Relaxed structures: CuC2N3

In CuC2N3, one Cu atom in 6 was replaced by As or Ru. All runs used one cell of 36 atoms, in which the atoms and the lattice relaxed.

As substituting for Cu in CuC2N3 (Cmcm), 1 in 6, spin-polarized, relaxed in r2SCAN+D3(BJ) (VASP):
{"group": "C2/m", "cell": {"a": 5.761, "b": 9.973, "c": 16.121, "beta": 94.08}, "sites": [["As", "2c", 0, 0, 0.5], ["C", "4i", 0.1446, 0, 0.6941], ["C", "4i", 0.177, 0, 0.8338], ["C", "8j", 0.1334, 0.3323, 0.6823], ["C", "8j", 0.1505, 0.3308, 0.8268], ["Cu", "2a", 0, 0, 0], ["Cu", "4g", 0, 0.3284, 0], ["Cu", "4h", 0, 0.3333, 0.5], ["N", "4i", 0.0448, 0, 0.6284], ["N", "4i", 0.1181, 0, 0.9014], ["N", "4i", 0.2326, 0.5, 0.2366], ["N", "8j", 0.0674, 0.3334, 0.6119], ["N", "8j", 0.1034, 0.3303, 0.8964], ["N", "8j", 0.2356, 0.3309, 0.7556]]}

As substituting for Cu in CuC2N3 (Cmcm), 1 in 6, spin-polarized, relaxed in rev-vdW-DF2 (VASP):
{"group": "C2/m", "cell": {"a": 5.791, "b": 10.111, "c": 16.289, "beta": 93.43}, "sites": [["As", "2c", 0, 0, 0.5], ["C", "4i", 0.1351, 0, 0.6933], ["C", "4i", 0.1636, 0, 0.8323], ["C", "8j", 0.1229, 0.3329, 0.6812], ["C", "8j", 0.1357, 0.331, 0.8255], ["Cu", "2a", 0, 0, 0], ["Cu", "4g", 0, 0.3292, 0], ["Cu", "4h", 0, 0.3368, 0.5], ["N", "4i", 0.0386, 0, 0.6277], ["N", "4i", 0.1033, 0, 0.8996], ["N", "4i", 0.2453, 0.5, 0.2377], ["N", "8j", 0.0614, 0.3344, 0.611], ["N", "8j", 0.0889, 0.3306, 0.8949], ["N", "8j", 0.2205, 0.3307, 0.7543]]}

Ru substituting for Cu in CuC2N3 (Cmcm), 1 in 6, spin-polarized, relaxed in r2SCAN+D3(BJ) (VASP):
{"group": "C2/m", "cell": {"a": 5.743, "b": 9.992, "c": 15.736, "beta": 90.56}, "sites": [["C", "4i", 0.2025, 0, 0.1723], ["C", "4i", 0.2072, 0, 0.3162], ["C", "8j", 0.1863, 0.3324, 0.1772], ["C", "8j", 0.189, 0.3334, 0.3239], ["Cu", "2a", 0, 0, 0], ["Cu", "4g", 0, 0.3318, 0], ["Cu", "4h", 0, 0.3285, 0.5], ["N", "4i", 0.1317, 0, 0.1026], ["N", "4i", 0.141, 0, 0.3863], ["N", "4i", 0.1903, 0.5, 0.7558], ["N", "8j", 0.1241, 0.3321, 0.1061], ["N", "8j", 0.1293, 0.3347, 0.395], ["N", "8j", 0.215, 0.1684, 0.7493], ["Ru", "2c", 0, 0, 0.5]]}

Ru substituting for Cu in CuC2N3 (Cmcm), 1 in 6, spin-polarized, relaxed in rev-vdW-DF2 (VASP):
{"group": "C2/m", "cell": {"a": 5.785, "b": 10.156, "c": 16.009, "beta": 90.25}, "sites": [["C", "4i", 0.1772, 0, 0.1732], ["C", "4i", 0.1801, 0, 0.316], ["C", "8j", 0.1629, 0.3325, 0.1774], ["C", "8j", 0.1647, 0.3339, 0.3228], ["Cu", "2a", 0, 0, 0], ["Cu", "4g", 0, 0.3319, 0], ["Cu", "4h", 0, 0.3331, 0.5], ["N", "4i", 0.1099, 0, 0.1041], ["N", "4i", 0.1174, 0, 0.3859], ["N", "4i", 0.2189, 0.5, 0.7555], ["N", "8j", 0.1037, 0.3323, 0.1069], ["N", "8j", 0.1069, 0.3355, 0.3933], ["N", "8j", 0.2412, 0.1683, 0.7499], ["Ru", "2c", 0, 0, 0.5]]}

Ru substituting for Cu in CuC2N3 (Cmcm), 1 in 6, spin-polarized, relaxed in HSE06+D3 (VASP):
{"group": "C2/m", "cell": {"a": 6.139, "b": 10.621, "c": 15.756, "beta": 90.62}, "sites": [["C", "4i", 0.1929, 0, 0.1726], ["C", "4i", 0.1968, 0, 0.3161], ["C", "8j", 0.1721, 0.3318, 0.1776], ["C", "8j", 0.1741, 0.3337, 0.3238], ["Cu", "2a", 0, 0, 0], ["Cu", "4g", 0, 0.331, 0], ["Cu", "4h", 0, 0.334, 0.5], ["N", "4i", 0.1217, 0, 0.1041], ["N", "4i", 0.13, 0, 0.385], ["N", "4i", 0.2069, 0.5, 0.7556], ["N", "8j", 0.1108, 0.3316, 0.1074], ["N", "8j", 0.1149, 0.3357, 0.3938], ["N", "8j", 0.2362, 0.169, 0.7491], ["Ru", "2c", 0, 0, 0.5]]}
